Relaxed structures: P63/mmc ZrNi3(0001) on Im-3m W(110)

3 cells of ZrNi3(0001) on 10 of W(110), with [11-20] along [1-13]; the film is strained by +0.3% and −1.7% in the plane and +0.7% along its normal. The learned potential PET-MAD placed the film on the substrate, for up to three pairs of terminations. DFT then relaxed up to 6 Å on each side of the interface, with the rest of the substrate held and the rest of the film rigid, and the same atoms of each slab alone.

The interface (54 Ni, 60 W and 18 Zr atoms), relaxed in r2SCAN+rVV10:
132
Lattice="0.9119 5.1584 0 -13.6782 0 0 0 0 38.4" pbc="T T F"
W -12.765 1.292 7.153
W -10.03 1.292 7.153
W -7.294 1.292 7.153
W -4.559 1.292 7.153
W -1.823 1.292 7.153
W -10.942 3.872 7.153
W -8.206 3.872 7.153
W -5.47 3.872 7.153
W -2.735 3.872 7.153
W 0.001 3.872 7.153
W -10.941 0.001 9.304
W -8.206 0.001 9.304
W -5.47 0.001 9.304
W -2.734 0.001 9.304
W 0.001 0.001 9.304
W -11.853 2.58 9.304
W -9.118 2.58 9.304
W -6.382 2.58 9.304
W -3.646 2.58 9.304
W -0.911 2.58 9.304
W -12.766 1.29 11.532
W -10.031 1.29 11.532
W -7.295 1.29 11.532
W -4.559 1.29 11.532
W -1.824 1.29 11.532
W -10.943 3.869 11.532
W -8.207 3.869 11.532
W -5.471 3.869 11.532
W -2.736 3.869 11.532
W 0 3.869 11.532
W -13.67 0.004 13.77
W -10.938 0.01 13.768
W -8.205 0.008 13.763
W -5.469 0.002 13.765
W -2.731 0.003 13.761
W -11.849 2.588 13.768
W -9.118 2.584 13.774
W -6.384 2.587 13.764
W -3.644 2.583 13.759
W -0.905 2.583 13.768
W -12.761 1.308 16.016
W -10.025 1.304 16.007
W -7.291 1.288 15.996
W -4.557 1.286 15.984
W -1.813 1.3 15.987
W -10.934 3.894 16.01
W -8.207 3.881 16.006
W -5.457 3.873 15.989
W -2.735 3.86 15.992
W 0.005 3.889 15.994
W -11.792 2.7 18.139
W -8.167 0.041 18.172
W -5.422 0.009 18.24
W -0.011 0.066 18.246
W -3.676 2.534 18.197
W -9.073 2.603 18.22
W -6.399 2.561 18.218
W -1.819 5.126 18.169
W -0.912 2.595 18.263
W -10.052 5.145 18.32
Ni -1.203 1.281 20.393
Ni -7.95 1.433 20.402
Ni -3.066 3.318 20.419
Ni -0.625 4.029 20.411
Ni -10.28 0.689 20.537
Ni -5.464 2.368 20.508
Ni -10.054 3.083 20.486
Ni -11.925 4.637 20.508
Ni -5.177 4.771 20.53
Zr -3.633 0.67 20.743
Zr -12.498 2.061 20.687
Zr -7.625 3.962 20.688
Ni -1.997 0.222 22.697
Ni -8.953 0.396 22.709
Ni -13.43 0.986 22.715
Zr -6.492 1.129 22.702
Ni -10.824 1.978 22.71
Ni -4.113 2.142 22.732
Ni -8.554 2.75 22.7
Zr -1.628 2.833 22.674
Ni -5.973 3.689 22.719
Ni -12.917 3.774 22.676
Ni -3.687 4.486 22.703
Zr -10.422 4.577 22.727
Ni -10.344 0.641 24.836
Ni -1.105 1.323 24.831
Ni -8.054 1.446 24.84
Ni -5.486 2.358 24.843
Ni -9.915 3.042 24.84
Ni -3.186 3.167 24.835
Ni -0.624 4.066 24.822
Ni -5.05 4.764 24.836
Ni -12.014 4.871 24.837
Zr -3.566 0.571 24.856
Zr -12.391 2.282 24.855
Zr -7.521 4.009 24.861
Ni -1.996 0.244 26.973
Ni -8.969 0.376 26.974
Ni -13.396 1.05 26.974
Zr -6.497 1.121 26.986
Ni -10.811 1.964 26.973
Ni -4.105 2.096 26.974
Ni -8.532 2.77 26.974
Zr -1.634 2.84 26.986
Ni -5.948 3.683 26.973
Ni -12.92 3.815 26.974
Ni -3.669 4.489 26.974
Zr -10.449 4.56 26.986
Ni -10.355 0.621 29.125
Zr -3.564 0.564 29.105
Ni -1.102 1.338 29.124
Ni -8.045 1.438 29.126
Zr -12.378 2.284 29.105
Ni -5.492 2.341 29.125
Ni -9.916 3.057 29.124
Ni -3.182 3.158 29.126
Zr -7.515 4.003 29.105
Ni -0.628 4.06 29.125
Ni -5.053 4.777 29.124
Ni -11.997 4.877 29.126
Ni -8.939 0.291 31.189
Ni -2.078 0.261 31.193
Ni -13.346 1.111 31.192
Ni -10.892 1.98 31.193
Ni -4.075 2.01 31.189
Ni -8.483 2.831 31.192
Ni -12.89 3.729 31.189
Ni -6.029 3.699 31.193
Ni -3.62 4.55 31.192
Zr -6.496 1.121 31.262
Zr -1.633 2.841 31.262
Zr -10.448 4.56 31.262

The strained slab of P63/mmc ZrNi3(0001) alone (54 Ni and 18 Zr atoms), relaxed in r2SCAN+rVV10:
72
Lattice="0.9119 5.1584 0 -13.6782 0 0 0 0 24" pbc="T T F"
Ni -10.387 0.582 6.733
Zr -3.538 0.595 6.672
Ni -7.935 1.452 6.733
Ni -1.111 1.467 6.735
Zr -12.352 2.314 6.672
Ni -5.524 2.301 6.733
Ni -9.925 3.187 6.735
Ni -3.072 3.171 6.733
Zr -7.489 4.034 6.672
Ni -0.66 4.021 6.733
Ni -11.886 4.89 6.733
Ni -5.062 4.906 6.735
Ni -1.988 0.28 8.788
Ni -8.938 0.385 8.788
Ni -13.362 1.096 8.787
Zr -6.474 1.153 8.83
Ni -10.803 1.999 8.788
Ni -4.074 2.104 8.788
Ni -8.499 2.816 8.787
Zr -1.611 2.873 8.83
Ni -5.94 3.719 8.788
Ni -12.889 3.824 8.788
Ni -3.635 4.535 8.787
Zr -10.426 4.592 8.83
Zr -3.542 0.6 10.919
Ni -10.32 0.668 10.943
Ni -1.069 1.345 10.942
Ni -8.041 1.476 10.943
Zr -12.356 2.32 10.919
Ni -5.457 2.387 10.943
Ni -9.883 3.065 10.942
Ni -3.177 3.195 10.943
Zr -7.493 4.039 10.919
Ni -0.594 4.107 10.943
Ni -5.02 4.784 10.942
Ni -11.992 4.915 10.943
Ni -1.973 0.271 13.063
Ni -8.945 0.404 13.064
Ni -13.372 1.078 13.064
Zr -6.473 1.148 13.076
Ni -10.787 1.991 13.063
Ni -4.082 2.123 13.064
Ni -8.509 2.797 13.064
Zr -1.61 2.868 13.076
Ni -5.924 3.71 13.063
Ni -12.896 3.842 13.064
Ni -3.645 4.517 13.064
Zr -10.425 4.587 13.076
Ni -10.331 0.649 15.215
Zr -3.54 0.592 15.196
Ni -1.078 1.365 15.214
Ni -8.021 1.465 15.216
Zr -12.355 2.311 15.196
Ni -5.468 2.368 15.215
Ni -9.893 3.084 15.214
Ni -3.158 3.185 15.216
Zr -7.491 4.031 15.196
Ni -0.605 4.088 15.215
Ni -5.029 4.804 15.214
Ni -11.973 4.904 15.216
Ni -8.915 0.318 17.279
Ni -2.054 0.288 17.283
Ni -13.323 1.139 17.283
Ni -10.869 2.007 17.283
Ni -4.052 2.037 17.279
Ni -8.459 2.858 17.283
Ni -6.005 3.727 17.283
Ni -12.867 3.757 17.279
Ni -3.596 4.578 17.283
Zr -6.472 1.149 17.352
Zr -1.609 2.868 17.352
Zr -10.424 4.588 17.352
